Relaxed structures from a DFT study of the coincidence interface of C54 TiSi2(001) with N-terminated wurtzite AlN(000-1)

They can include metastable forms and reference structures, such as a clean host or a free molecule. Learned potentials proposed many of the starting structures, and made any amorphous part.

A slab (Al36N36Si34Ti17), relaxed in r2SCAN with the first 18 atoms held:
123
Lattice="9.5153 0 0 4.7153 8.2648 0 0 0 29.0267" pbc="T T F"
N 1.581 0.918 22.437
N 4.753 0.918 22.437
N 7.925 0.918 22.437
N 3.153 3.673 22.437
N 6.325 3.673 22.437
N 9.496 3.673 22.437
N 4.725 6.428 22.437
N 7.896 6.428 22.437
N 11.068 6.428 22.437
Al 0 0 23.027
Al 3.172 0 23.027
Al 6.344 0 23.027
Al 1.572 2.755 23.027
Al 4.744 2.755 23.027
Al 7.915 2.755 23.027
Al 3.144 5.51 23.027
Al 6.315 5.51 23.027
Al 9.487 5.51 23.027
Si 9.336 0.335 5.714
Si 2.306 2.081 5.744
Ti 9.375 3.216 5.791
Si 11.84 4.609 5.814
Si 6.977 4.952 5.814
Si 9.314 5.78 5.814
Si 4.546 6.111 5.785
Ti 7.002 7.518 5.844
Si 4.642 0.827 5.905
Si 7.045 1.649 5.866
Ti 4.742 3.366 5.933
Ti 11.628 7.336 5.894
Ti 9.364 7.409 7.845
Si 2.312 0.608 7.945
Si 9.383 1.852 7.885
Ti 6.954 3.322 7.851
Si 7.013 0.507 8.01
Ti 2.263 3.28 7.995
Si 9.39 4.607 7.958
Si 4.598 4.798 7.984
Si 11.725 5.983 8.028
Si 6.991 6.082 7.988
Ti 4.627 7.424 7.982
Si 4.589 1.956 8.1
Si 8.142 2.575 9.895
Si 13.036 8.172 10.037
Ti 1.083 1.321 10.07
Si 5.687 4.056 10.108
Si 10.717 4.146 10.071
Ti 8.199 5.285 10.107
Si 10.463 6.732 10.068
Si 8.217 8.087 10.074
Ti 5.861 1.214 10.199
Ti 3.438 5.433 10.216
Si 5.839 6.714 10.164
Si 3.473 2.737 10.271
Si 9.54 3.2 11.786
Si 12.037 7.209 11.931
Ti 8.14 1.284 12.11
Si 6.331 2.994 12.079
Si 6.106 8.147 12.072
Si 8.186 6.768 12.197
Ti 3.545 1.159 12.252
Ti 10.441 5.418 12.385
Ti 5.774 5.485 12.514
Si 10.38 8.247 13.135
Si 2.019 3.04 13.275
Si 4.454 3.207 13.436
Si 3.278 5.309 13.407
Si 4.423 7.662 13.443
Ti 8.035 4.373 13.47
N 6.256 0.018 14.952
N 6.378 5.445 14.994
N 9.469 5.427 14.981
N 1.612 2.76 15.079
N 7.945 2.806 15.109
N 3.158 0.028 15.19
N 4.74 2.833 15.193
N 3.14 5.495 15.248
N 14.184 8.19 15.154
Al 11.002 6.413 15.539
Al 7.912 6.465 15.522
Al 1.595 0.893 15.568
Al 4.69 0.944 15.599
Al 7.874 0.96 15.55
Al 6.364 3.681 15.673
Al 9.543 3.652 15.655
Al 4.809 6.329 15.662
Al 3.133 3.678 15.766
N 1.545 0.932 17.515
N 4.768 0.943 17.529
N 7.9 0.91 17.485
N 7.903 6.409 17.497
N 11.048 6.445 17.489
N 3.143 3.663 17.626
N 6.334 3.678 17.574
N 9.521 3.668 17.558
N 4.753 6.404 17.561
Al 7.876 8.262 17.98
Al 14.214 8.259 18.037
Al 6.328 0.002 18.056
Al 1.558 2.732 18.112
Al 7.921 2.742 18.051
Al 4.755 2.752 18.099
Al 6.343 5.508 18.089
Al 9.481 5.515 18.052
Al 12.643 5.527 18.06
N 7.879 8.262 19.944
N 7.916 2.743 19.975
N 11.079 2.744 20.01
N 4.744 2.752 20.004
N 6.319 5.508 19.998
N 9.484 5.509 19.976
N 12.647 5.517 19.98
N 11.053 8.261 19.975
N 14.217 8.261 19.966
Al 1.579 0.905 20.502
Al 4.743 0.911 20.5
Al 7.922 0.914 20.508
Al 3.151 3.676 20.506
Al 6.332 3.67 20.51
Al 9.492 3.672 20.509
Al 4.723 6.429 20.502
Al 7.9 6.437 20.502
Al 11.063 6.43 20.511

A slab (Al36N36Si28Ti14), relaxed in r2SCAN with the first 18 atoms held:
114
Lattice="9.5153 0 0 4.7153 8.2648 0 0 0 29.0267" pbc="T T F"
N 1.581 0.918 22.437
N 4.753 0.918 22.437
N 7.925 0.918 22.437
N 3.153 3.673 22.437
N 6.325 3.673 22.437
N 9.496 3.673 22.437
N 4.725 6.428 22.437
N 7.896 6.428 22.437
N 11.068 6.428 22.437
Al 0 0 23.027
Al 3.172 0 23.027
Al 6.344 0 23.027
Al 1.572 2.755 23.027
Al 4.744 2.755 23.027
Al 7.915 2.755 23.027
Al 3.144 5.51 23.027
Al 6.315 5.51 23.027
Al 9.487 5.51 23.027
Si 6.894 6.392 7.04
Ti 6.862 0.512 7.122
Si 9.319 1.83 7.082
Si 4.565 2.298 7.139
Si 6.954 3.09 7.098
Ti 9.25 4.632 7.137
Ti 4.607 4.836 7.145
Si 9.272 7.19 7.116
Si 4.521 7.641 7.07
Ti 2.263 0.733 7.165
Si 2.18 3.516 7.21
Si 11.701 5.966 7.198
Ti 4.539 0.598 9.072
Ti 6.899 4.758 9.093
Si 6.903 1.98 9.24
Si 9.364 3.28 9.246
Si 4.54 6.217 9.206
Si 6.904 7.467 9.218
Si 2.211 2.037 9.323
Si 4.534 3.415 9.32
Si 9.317 6.047 9.281
Si 11.587 7.464 9.256
Ti 9.33 0.606 9.366
Ti 11.688 4.75 9.526
Si 8.14 4.048 11.14
Si 5.683 0.032 11.347
Si 3.429 1.134 11.322
Si 5.658 5.511 11.299
Si 7.871 1.244 11.402
Ti 8.113 6.742 11.433
Ti 12.949 6.918 11.38
Si 5.89 8.062 11.441
Ti 10.439 2.587 11.488
Ti 5.773 2.764 11.453
Si 3.34 3.82 11.702
Si 10.606 5.848 11.661
Si 9.269 0.328 13.216
Ti 8.111 2.796 13.302
Si 6.796 4.985 13.255
Si 9.241 5.023 13.345
Si 12.512 5.508 13.303
Ti 3.184 2.001 13.632
N 9.498 0.017 15.027
N 6.317 5.505 14.978
N 3.159 0.126 15.054
N 1.665 2.718 15.131
N 4.637 2.714 15.087
N 9.496 5.527 15.096
N 12.631 5.509 15.078
N 6.334 0.006 15.347
N 7.928 2.703 15.286
Al 4.741 6.443 15.535
Al 7.9 6.541 15.526
Al 6.267 3.609 15.558
Al 9.566 3.638 15.623
Al 11.038 6.492 15.647
Al 1.571 0.918 15.663
Al 4.778 0.898 15.674
Al 7.882 0.875 15.701
Al 3.152 3.689 15.722
N 6.3 3.68 17.502
N 9.521 3.68 17.541
N 4.727 6.431 17.468
N 7.891 6.442 17.474
N 1.562 0.908 17.567
N 4.727 0.936 17.604
N 7.963 0.905 17.608
N 3.157 3.698 17.599
N 11.07 6.387 17.564
Al 7.915 2.76 18.014
Al 6.315 5.508 18.029
Al 11.052 8.256 18.003
Al 4.742 2.759 18.087
Al 11.083 2.753 18.081
Al 9.475 5.506 18.056
Al 12.661 5.524 18.093
Al 4.717 8.249 18.101
Al 7.877 8.264 18.069
N 4.742 2.76 20.001
N 7.907 2.762 19.963
N 11.082 2.751 19.996
N 3.149 5.517 19.999
N 6.31 5.511 19.959
N 9.471 5.51 19.979
N 4.717 8.247 20.005
N 7.875 8.254 19.99
N 11.052 8.257 19.968
Al 1.581 0.914 20.512
Al 4.756 0.912 20.488
Al 7.914 0.918 20.48
Al 3.154 3.675 20.508
Al 6.329 3.675 20.501
Al 9.487 3.673 20.499
Al 4.731 6.424 20.522
Al 7.891 6.427 20.508
Al 11.062 6.436 20.496

A slab (Al36N36Si30Ti15), relaxed in r2SCAN with the first 18 atoms held:
117
Lattice="9.5153 0 0 4.7153 8.2648 0 0 0 29.0267" pbc="T T F"
N 3.162 1.837 22.437
N 6.334 1.837 22.437
N 9.506 1.837 22.437
N 4.734 4.592 22.437
N 7.906 4.592 22.437
N 11.078 4.592 22.437
N 6.306 7.346 22.437
N 9.478 7.346 22.437
N 12.649 7.346 22.437
Al 0 0 23.027
Al 3.172 0 23.027
Al 6.344 0 23.027
Al 1.572 2.755 23.027
Al 4.744 2.755 23.027
Al 7.915 2.755 23.027
Al 3.144 5.51 23.027
Al 6.315 5.51 23.027
Al 9.487 5.51 23.027
Ti 1.986 0.006 6.844
Si 9.066 1.15 6.778
Si 4.305 1.524 6.841
Si 6.7 2.343 6.785
Si 1.903 2.781 6.799
Ti 8.97 3.962 6.81
Si 11.412 5.264 6.806
Si 6.649 5.72 6.782
Si 9.044 6.554 6.817
Si 4.264 6.919 6.767
Ti 11.337 8.052 6.824
Ti 4.347 4.108 6.86
Ti 6.629 4.028 8.731
Si 6.633 1.25 8.947
Si 9.026 2.581 8.915
Si 9.014 5.378 8.939
Ti 8.976 8.167 8.874
Si 1.942 1.379 8.978
Si 4.251 2.652 9.007
Ti 11.454 4.008 9.039
Si 4.286 5.484 8.979
Si 11.388 6.712 8.97
Si 6.614 6.794 8.966
Ti 13.795 8.153 9.012
Si 7.802 3.472 10.894
Si 5.501 4.664 10.94
Si 7.775 0.659 11.001
Si 10.161 4.689 11.022
Si 10.226 7.464 11.009
Ti 7.845 6.137 11.141
Si 3.075 0.64 11.15
Ti 5.502 1.913 11.242
Ti 10.159 1.948 11.216
Ti 12.617 6.267 11.235
Si 5.605 7.556 11.178
Si 3.102 3.114 11.339
Ti 7.842 2.296 12.995
Si 9.112 0.068 13.127
Ti 5.677 5.808 13.08
Ti 10.03 5.869 13.102
Si 8.439 7.842 13.176
Si 6.432 0.008 13.265
Si 4.851 3.271 13.274
Si 10.926 3.261 13.279
Si 3.125 5.07 13.407
N 3.199 0.008 14.956
N 4.704 8.228 15.01
N 1.567 2.744 15.069
N 4.752 2.771 15.088
N 7.906 2.76 15.059
N 6.298 5.549 15.077
N 6.375 0.008 15.181
N 3.136 5.474 15.214
N 9.51 5.516 15.168
Al 7.903 4.611 15.539
Al 3.168 1.83 15.551
Al 9.478 1.827 15.563
Al 6.348 1.851 15.624
Al 9.492 7.332 15.62
Al 6.33 7.362 15.576
Al 4.767 4.602 15.671
Al 11.038 4.578 15.68
Al 12.655 7.323 15.654
N 3.162 1.829 17.482
N 6.329 1.845 17.536
N 9.505 1.824 17.492
N 7.896 4.593 17.501
N 6.315 7.37 17.495
N 9.468 7.361 17.537
N 4.743 4.589 17.565
N 11.075 4.574 17.577
N 12.662 7.34 17.551
Al 7.92 2.767 18.04
Al 9.474 5.511 18.043
Al 0.011 0.006 18.068
Al 3.177 0.012 18.069
Al 6.346 0.008 18.059
Al 1.573 2.737 18.061
Al 4.743 2.751 18.068
Al 3.148 5.501 18.081
Al 6.333 5.52 18.05
N 0.009 0.004 19.977
N 3.174 0.007 19.978
N 6.35 0.003 19.976
N 1.577 2.746 19.974
N 4.743 2.753 19.979
N 7.924 2.759 19.966
N 3.149 5.512 19.989
N 6.324 5.521 19.971
N 9.487 5.515 19.971
Al 3.163 1.837 20.52
Al 6.339 1.838 20.506
Al 9.506 1.838 20.513
Al 4.739 4.594 20.507
Al 7.909 4.594 20.506
Al 11.074 4.59 20.502
Al 6.31 7.349 20.516
Al 9.48 7.346 20.506
Al 12.651 7.347 20.51

A slab (Al36N36Si30Ti15), relaxed in r2SCAN with the first 18 atoms held:
117
Lattice="9.5153 0 0 4.7153 8.2648 0 0 0 29.0267" pbc="T T F"
N 3.162 1.837 22.437
N 6.334 1.837 22.437
N 9.506 1.837 22.437
N 4.734 4.592 22.437
N 7.906 4.592 22.437
N 11.078 4.592 22.437
N 6.306 7.346 22.437
N 9.478 7.346 22.437
N 12.649 7.346 22.437
Al 0 0 23.027
Al 3.172 0 23.027
Al 6.344 0 23.027
Al 1.572 2.755 23.027
Al 4.744 2.755 23.027
Al 7.915 2.755 23.027
Al 3.144 5.51 23.027
Al 6.315 5.51 23.027
Al 9.487 5.51 23.027
Ti 2.549 0.587 6.844
Si 9.68 1.861 6.794
Si 2.429 3.159 6.839
Si 7.075 3.631 6.765
Ti 9.571 4.694 6.822
Si 7.154 6.121 6.841
Si 9.529 7.309 6.805
Si 4.767 7.672 6.824
Ti 7.169 0.781 6.866
Si 4.859 2.294 6.851
Ti 4.691 4.891 6.892
Si 11.931 6.474 6.87
Ti 11.959 4.808 8.849
Ti 4.845 0.635 8.885
Si 9.562 6.149 8.944
Si 2.484 2.015 8.99
Si 7.21 2.127 8.981
Si 4.797 3.444 9.005
Si 9.53 3.387 8.965
Ti 7.138 4.832 9.042
Si 4.801 6.31 8.992
Si 7.116 7.507 9.009
Si 11.904 7.594 9.04
Ti 9.633 0.673 9.081
Si 3.717 1.387 11.01
Si 8.316 1.406 11.033
Si 10.775 5.446 10.994
Ti 10.731 2.686 11.12
Si 3.679 4.21 11.085
Si 8.461 4.161 11.081
Si 10.61 8.041 11.146
Ti 6.052 2.793 11.19
Si 5.844 5.626 11.159
Ti 8.26 6.799 11.193
Ti 13.023 6.947 11.323
Si 5.984 8.128 11.395
Ti 4.041 2.734 13.071
Ti 9.569 5.226 13.149
Si 3.233 0.23 13.177
Si 9.271 0.368 13.24
Si 6.849 0.539 13.159
Ti 8.25 2.768 13.18
Si 6.935 4.986 13.161
Si 12.309 5.16 13.318
Si 11.079 3.1 13.552
N 6.374 0.044 14.961
N 6.335 5.457 14.951
N 4.745 8.24 15.046
N 7.875 8.238 15.048
N 4.701 2.755 15.096
N 3.157 5.522 15.129
N 9.517 5.558 15.207
N 7.948 2.738 15.26
N 11.065 2.756 15.33
Al 6.315 7.274 15.542
Al 3.164 1.813 15.648
Al 6.315 1.881 15.588
Al 4.75 4.575 15.578
Al 7.946 4.584 15.606
Al 12.65 7.35 15.581
Al 9.504 7.372 15.574
Al 9.488 1.798 15.704
Al 11.065 4.642 15.713
N 6.318 1.831 17.525
N 4.747 4.599 17.512
N 7.903 4.609 17.545
N 6.307 7.324 17.48
N 9.491 7.382 17.507
N 12.647 7.358 17.502
N 3.165 1.815 17.559
N 9.511 1.801 17.598
N 11.089 4.605 17.604
Al 7.91 2.757 18.032
Al 9.486 5.537 18.049
Al 6.349 0.017 18.069
Al 1.579 2.75 18.072
Al 4.746 2.756 18.052
Al 3.164 5.522 18.067
Al 6.323 5.506 18.069
Al 4.727 8.241 18.076
Al 7.89 8.254 18.06
N 6.353 0.003 19.983
N 1.58 2.756 19.991
N 4.748 2.762 19.977
N 7.917 2.759 19.971
N 3.159 5.52 19.983
N 6.319 5.514 19.983
N 9.49 5.524 19.977
N 4.725 8.251 19.986
N 7.888 8.258 19.978
Al 3.165 1.836 20.503
Al 6.338 1.843 20.503
Al 9.505 1.836 20.494
Al 4.738 4.592 20.511
Al 7.911 4.592 20.498
Al 11.08 4.597 20.494
Al 6.31 7.341 20.519
Al 9.481 7.348 20.511
Al 12.653 7.346 20.516

A slab (Al36N36Si30Ti15), relaxed in r2SCAN with the first 18 atoms held:
117
Lattice="9.5153 0 0 4.7153 8.2648 0 0 0 29.0267" pbc="T T F"
N 3.162 1.837 22.437
N 6.334 1.837 22.437
N 9.506 1.837 22.437
N 4.734 4.592 22.437
N 7.906 4.592 22.437
N 11.078 4.592 22.437
N 6.306 7.346 22.437
N 9.478 7.346 22.437
N 12.649 7.346 22.437
Al 0 0 23.027
Al 3.172 0 23.027
Al 6.344 0 23.027
Al 1.572 2.755 23.027
Al 4.744 2.755 23.027
Al 7.915 2.755 23.027
Al 3.144 5.51 23.027
Al 6.315 5.51 23.027
Al 9.487 5.51 23.027
Si 9.848 2.339 6.657
Si 7.293 4.114 6.726
Si 4.966 8.092 6.738
Ti 2.725 1.065 6.812
Ti 7.349 1.216 6.808
Si 5.002 2.745 6.836
Si 2.57 3.655 6.798
Ti 9.797 5.226 6.822
Ti 4.887 5.346 6.821
Si 7.365 6.584 6.798
Si 9.72 7.816 6.8
Si 12.118 6.911 6.864
Ti 5.032 1.127 8.892
Ti 9.781 1.136 8.901
Si 7.387 2.614 8.883
Si 9.704 3.847 8.933
Ti 12.104 5.266 8.873
Si 4.982 6.772 8.945
Si 2.645 2.492 8.953
Si 4.935 3.945 8.963
Ti 7.314 5.294 9.004
Si 9.753 6.688 8.987
Si 7.316 7.955 8.975
Si 12.041 8.053 9.036
Si 8.584 1.846 10.907
Si 3.852 1.804 11.008
Si 10.888 5.924 10.993
Si 1.467 0.364 11.076
Ti 10.965 3.274 11.103
Ti 6.169 3.364 11.093
Si 8.579 4.539 11.054
Si 6.041 6.095 11.133
Si 3.86 4.729 11.159
Si 6.304 0.778 11.268
Ti 8.529 7.28 11.302
Ti 13.243 7.457 11.306
Ti 8.239 2.874 13.063
Ti 3.972 3.029 13.076
Si 7.009 5.174 13.136
Si 10.9 7.606 13.135
Ti 9.665 5.3 13.169
Si 12.298 5.624 13.203
Si 9.679 0.407 13.322
Si 2.909 0.461 13.297
Si 10.911 2.466 13.465
N 11.041 8.236 14.944
N 6.368 5.513 14.96
N 3.158 0.027 15.112
N 7.907 2.706 15.15
N 4.698 2.791 15.053
N 3.193 5.541 15.062
N 4.74 8.26 15.129
N 9.535 5.498 15.231
N 11.073 2.769 15.268
Al 6.291 1.839 15.512
Al 4.791 4.613 15.568
Al 7.94 4.554 15.577
Al 6.322 7.309 15.598
Al 9.466 7.334 15.597
Al 12.651 7.369 15.589
Al 9.462 1.832 15.696
Al 3.18 1.853 15.68
Al 11.119 4.621 15.681
N 6.31 1.817 17.478
N 4.752 4.607 17.498
N 7.895 4.584 17.525
N 6.31 7.329 17.518
N 9.476 7.364 17.519
N 12.64 7.357 17.505
N 3.167 1.836 17.574
N 9.501 1.825 17.59
N 11.112 4.597 17.577
Al 7.891 2.748 18.039
Al 4.757 2.763 18.048
Al 9.489 5.513 18.027
Al 6.337 0.01 18.061
Al 1.576 2.757 18.083
Al 3.169 5.524 18.071
Al 6.332 5.504 18.071
Al 4.721 8.254 18.069
Al 7.891 8.262 18.069
N 6.349 0.003 19.976
N 1.577 2.758 19.994
N 4.754 2.764 19.971
N 7.909 2.754 19.97
N 3.161 5.519 19.982
N 6.322 5.512 19.983
N 9.491 5.514 19.964
N 4.722 8.257 19.981
N 7.89 8.263 19.983
Al 3.167 1.839 20.504
Al 6.334 1.839 20.511
Al 9.502 1.837 20.499
Al 4.742 4.593 20.515
Al 7.912 4.589 20.501
Al 11.08 4.597 20.5
Al 6.309 7.344 20.515
Al 9.479 7.342 20.506
Al 12.652 7.349 20.515

A slab (Al36N36Si32Ti16), relaxed in r2SCAN with the first 18 atoms held:
120
Lattice="9.5153 0 0 4.7153 8.2648 0 0 0 29.0267" pbc="T T F"
N 1.581 0.918 22.437
N 4.753 0.918 22.437
N 7.925 0.918 22.437
N 3.153 3.673 22.437
N 6.325 3.673 22.437
N 9.496 3.673 22.437
N 4.725 6.428 22.437
N 7.896 6.428 22.437
N 11.068 6.428 22.437
Al 0 0 23.027
Al 3.172 0 23.027
Al 6.344 0 23.027
Al 1.572 2.755 23.027
Al 4.744 2.755 23.027
Al 7.915 2.755 23.027
Al 3.144 5.51 23.027
Al 6.315 5.51 23.027
Al 9.487 5.51 23.027
Si 5.273 1.637 6.402
Si 9.931 2.031 6.385
Si 2.658 3.358 6.41
Si 12.311 5.845 6.45
Si 7.486 6.205 6.4
Si 5.117 7.104 6.416
Si 9.85 7.464 6.432
Ti 7.639 0.346 6.508
Ti 2.733 0.544 6.456
Si 7.511 2.902 6.479
Ti 5.194 4.47 6.512
Ti 9.787 4.658 6.452
Ti 7.52 4.584 8.448
Ti 0.37 0.462 8.502
Si 9.857 3.182 8.526
Si 7.487 7.332 8.549
Si 2.839 1.859 8.601
Si 5.159 3.105 8.641
Si 5.029 5.97 8.57
Si 9.919 6.012 8.602
Ti 5.182 0.415 8.686
Si 7.551 1.812 8.687
Ti 2.715 4.572 8.658
Si 12.196 7.265 8.666
Si 6.29 5.371 10.507
Si 3.876 3.669 10.65
Si 8.835 3.905 10.647
Si 6.292 8.035 10.608
Ti 1.545 2.581 10.708
Si 3.96 1.041 10.818
Si 8.67 1.029 10.763
Si 11.011 5.366 10.757
Ti 8.589 6.621 10.773
Ti 6.336 2.497 10.946
Ti 3.955 6.575 10.934
Si 11.115 7.903 10.925
Si 7.39 4.475 12.423
Si 4.977 4.665 12.403
Si 1.588 0.967 12.604
Ti 8.6 2.439 12.948
Ti 4.072 2.446 12.989
Ti 9.706 5.26 12.975
Ti 6.379 6.619 13.025
Si 8.485 8.168 13.13
Si 6.286 0.504 13.206
Si 13.712 8.187 13.208
Si 12.332 5.23 13.321
Si 11.093 3.179 13.454
N 6.335 0.045 15.065
N 4.699 2.745 15.07
N 7.956 2.733 15.062
N 9.501 5.526 15.108
N 12.638 5.505 15.123
N 6.306 5.6 15.064
N 7.922 8.202 15.091
N 14.159 8.197 15.118
N 1.578 2.745 15.247
Al 6.33 3.691 15.464
Al 1.575 0.859 15.587
Al 4.745 0.943 15.619
Al 7.913 0.949 15.632
Al 9.464 3.701 15.627
Al 7.919 6.392 15.638
Al 11.042 6.462 15.609
Al 3.19 3.662 15.687
Al 4.719 6.395 15.658
N 1.576 0.892 17.514
N 4.751 0.921 17.54
N 7.918 0.922 17.548
N 6.324 3.68 17.467
N 11.072 6.45 17.534
N 3.158 3.683 17.579
N 9.492 3.683 17.554
N 4.712 6.417 17.562
N 7.901 6.421 17.557
Al 11.075 2.742 18.045
Al 7.899 2.768 18.041
Al 6.313 5.494 18.046
Al 6.337 0.008 18.077
Al 4.761 2.762 18.05
Al 9.49 5.513 18.066
Al 12.644 5.516 18.088
Al 7.884 8.256 18.062
Al 14.219 8.257 18.065
N 6.336 0 19.991
N 1.565 2.744 19.974
N 4.746 2.754 19.977
N 7.903 2.757 19.973
N 6.309 5.502 19.977
N 9.487 5.51 19.987
N 12.647 5.51 19.998
N 7.88 8.264 19.983
N 14.224 8.262 19.984
Al 1.578 0.916 20.507
Al 4.749 0.922 20.505
Al 7.922 0.924 20.503
Al 3.15 3.668 20.497
Al 6.324 3.673 20.509
Al 9.494 3.671 20.495
Al 4.724 6.425 20.503
Al 7.894 6.425 20.499
Al 11.063 6.431 20.515

A slab (Al36N36Si32Ti16), relaxed in r2SCAN with the first 18 atoms held:
120
Lattice="9.5153 0 0 4.7153 8.2648 0 0 0 29.0267" pbc="T T F"
N 1.581 0.918 22.437
N 4.753 0.918 22.437
N 7.925 0.918 22.437
N 3.153 3.673 22.437
N 6.325 3.673 22.437
N 9.496 3.673 22.437
N 4.725 6.428 22.437
N 7.896 6.428 22.437
N 11.068 6.428 22.437
Al 0 0 23.027
Al 3.172 0 23.027
Al 6.344 0 23.027
Al 1.572 2.755 23.027
Al 4.744 2.755 23.027
Al 7.915 2.755 23.027
Al 3.144 5.51 23.027
Al 6.315 5.51 23.027
Al 9.487 5.51 23.027
Ti 2.797 0.502 6.405
Si 5.35 1.606 6.354
Si 9.998 1.989 6.354
Si 2.734 3.333 6.368
Ti 9.863 4.615 6.404
Si 12.39 5.817 6.419
Si 7.549 6.152 6.354
Si 5.19 7.069 6.381
Si 9.92 7.422 6.375
Ti 7.718 0.314 6.479
Si 7.585 2.872 6.466
Ti 5.264 4.433 6.494
Ti 7.59 4.556 8.431
Ti 0.438 0.429 8.475
Si 2.89 1.84 8.529
Si 9.931 3.152 8.494
Si 5.09 5.949 8.545
Si 10.002 5.972 8.536
Si 7.537 7.312 8.494
Ti 5.253 0.379 8.623
Si 5.224 3.077 8.626
Ti 2.792 4.536 8.628
Si 12.267 7.233 8.639
Si 7.622 1.77 8.669
Si 6.325 5.329 10.491
Si 3.943 3.668 10.65
Si 8.904 3.842 10.628
Ti 8.655 6.556 10.648
Si 6.347 7.993 10.597
Si 4.031 1.036 10.715
Si 8.748 1.001 10.75
Ti 1.621 2.529 10.678
Si 11.063 5.319 10.718
Ti 6.403 2.461 10.919
Ti 4.007 6.548 10.928
Si 11.156 7.867 10.877
Si 7.436 4.443 12.386
Si 5.012 4.669 12.429
Si 1.766 0.919 12.617
Si 8.765 8.058 12.74
Ti 8.628 2.415 12.94
Ti 4.118 2.396 12.972
Ti 9.738 5.252 12.951
Ti 6.512 6.607 13.058
Si 6.429 0.487 13.199
Si 13.839 8.184 13.231
Si 12.351 5.214 13.322
Si 11.13 3.142 13.454
N 6.351 0.044 15.047
N 4.71 2.722 15.039
N 7.97 2.73 15.052
N 3.14 5.496 15.118
N 9.509 5.529 15.092
N 6.328 5.594 15.052
N 14.161 8.207 15.126
N 1.576 2.751 15.247
N 7.861 8.225 15.332
Al 6.34 3.681 15.458
Al 1.568 0.869 15.648
Al 4.721 0.91 15.615
Al 7.916 0.95 15.646
Al 9.47 3.71 15.631
Al 11.053 6.458 15.602
Al 3.202 3.645 15.683
Al 4.738 6.397 15.651
Al 7.929 6.413 15.666
N 6.326 3.676 17.461
N 11.078 6.448 17.531
N 1.539 0.919 17.57
N 4.777 0.929 17.551
N 7.918 0.922 17.556
N 3.165 3.677 17.577
N 9.494 3.686 17.558
N 4.72 6.418 17.559
N 7.907 6.387 17.59
Al 7.901 2.769 18.044
Al 7.88 8.256 17.99
Al 6.339 0.008 18.083
Al 4.768 2.756 18.055
Al 11.073 2.752 18.064
Al 6.316 5.485 18.055
Al 9.497 5.509 18.078
Al 12.652 5.514 18.082
Al 14.211 8.258 18.085
N 4.748 2.756 19.983
N 7.905 2.757 19.978
N 11.082 2.753 19.989
N 6.306 5.497 19.985
N 9.494 5.508 19.998
N 12.65 5.509 19.995
N 7.881 8.263 19.961
N 11.055 8.261 19.998
N 14.218 8.257 20
Al 1.584 0.913 20.49
Al 4.743 0.916 20.491
Al 7.92 0.923 20.505
Al 3.153 3.669 20.497
Al 6.324 3.672 20.511
Al 9.495 3.672 20.499
Al 4.724 6.423 20.505
Al 7.895 6.432 20.482
Al 11.068 6.43 20.515

A slab (Al36N36Si36Ti18), relaxed in r2SCAN with the first 18 atoms held:
126
Lattice="9.5153 0 0 4.7153 8.2648 0 0 0 29.0267" pbc="T T F"
N 3.162 1.837 22.437
N 6.334 1.837 22.437
N 9.506 1.837 22.437
N 4.734 4.592 22.437
N 7.906 4.592 22.437
N 11.078 4.592 22.437
N 6.306 7.346 22.437
N 9.478 7.346 22.437
N 12.649 7.346 22.437
Al 0 0 23.027
Al 3.172 0 23.027
Al 6.344 0 23.027
Al 1.572 2.755 23.027
Al 4.744 2.755 23.027
Al 7.915 2.755 23.027
Al 3.144 5.51 23.027
Al 6.315 5.51 23.027
Al 9.487 5.51 23.027
Si 5.209 1.015 4.943
Si 9.928 6.106 4.945
Si 0.523 0.626 4.954
Si 2.796 1.899 4.961
Si 7.487 2.324 5.016
Ti 10.012 3.475 5.002
Si 7.617 4.777 5.002
Si 12.308 5.207 5.01
Si 5.088 6.416 5.017
Ti 7.603 7.573 5.032
Ti 12.234 7.796 5.039
Ti 5.103 3.646 5.056
Ti 2.819 3.54 6.995
Ti 9.926 7.677 7.034
Si 2.867 0.788 7.149
Si 5.174 2.116 7.102
Si 9.908 2.12 7.115
Si 9.877 4.949 7.085
Si 7.624 0.85 7.19
Si 5.205 5.02 7.211
Si 7.482 6.244 7.193
Si 12.285 6.312 7.179
Ti 5.171 7.692 7.232
Ti 7.491 3.581 7.27
Si 11.122 4.356 9.061
Si 4.006 0.015 9.215
Si 8.676 2.694 9.227
Si 4.167 2.904 9.151
Ti 1.644 1.608 9.272
Ti 8.765 5.558 9.349
Si 11.127 7.073 9.252
Si 8.74 0.021 9.354
Ti 6.363 1.497 9.364
Ti 3.953 5.596 9.421
Si 6.393 6.95 9.377
Si 6.324 4.313 9.597
Si 2.911 3.601 10.987
Si 9.828 3.598 10.986
Si 1.698 0.196 11.254
Ti 4.056 1.409 11.317
Ti 11.11 5.659 11.428
Si 8.838 6.976 11.434
Si 11.113 8.244 11.411
Ti 8.739 1.393 11.465
Si 6.378 2.894 11.647
Si 13.391 6.986 11.678
Ti 6.327 5.849 11.815
Ti 1.628 2.48 12.888
Si 8.209 3.14 13.244
Si 4.416 2.994 13.257
Si 3.288 5.143 13.276
Si 9.289 5.325 13.262
Ti 7.695 8.091 13.322
Si 5.148 8.235 13.333
N 1.569 2.736 15.048
N 4.76 2.79 15.041
N 7.915 2.813 15.02
N 3.162 5.486 15.064
N 9.479 5.513 15.081
N 14.215 8.245 15.108
N 6.348 0.003 15.277
N 6.324 5.525 15.314
N 7.915 8.252 15.265
Al 3.157 1.845 15.623
Al 6.34 1.806 15.563
Al 9.502 1.842 15.588
Al 11.074 4.558 15.589
Al 12.603 7.352 15.6
Al 4.787 4.619 15.661
Al 7.865 4.633 15.675
Al 6.297 7.308 15.699
Al 9.538 7.359 15.674
N 9.492 1.837 17.51
N 3.172 1.858 17.538
N 6.337 1.885 17.515
N 11.076 4.591 17.511
N 12.679 7.317 17.539
N 4.708 4.577 17.571
N 7.937 4.578 17.579
N 9.47 7.315 17.588
N 6.293 7.376 17.605
Al 6.359 0.009 17.972
Al 6.317 5.512 18.022
Al 3.18 0.008 18.056
Al 9.508 0.004 18.082
Al 4.752 2.762 18.087
Al 7.917 2.758 18.083
Al 11.087 2.758 18.053
Al 3.143 5.505 18.081
Al 9.501 5.502 18.099
N 6.355 0.01 19.949
N 3.181 0.011 19.987
N 9.513 0.012 19.997
N 1.573 2.757 19.976
N 4.751 2.754 19.999
N 7.923 2.753 19.995
N 6.321 5.511 19.974
N 9.5 5.506 20.007
N 12.657 5.51 19.996
Al 3.164 1.837 20.505
Al 6.338 1.828 20.501
Al 9.507 1.838 20.513
Al 4.741 4.595 20.5
Al 7.904 4.594 20.501
Al 11.081 4.588 20.517
Al 6.31 7.347 20.488
Al 9.489 7.356 20.485
Al 12.641 7.353 20.496
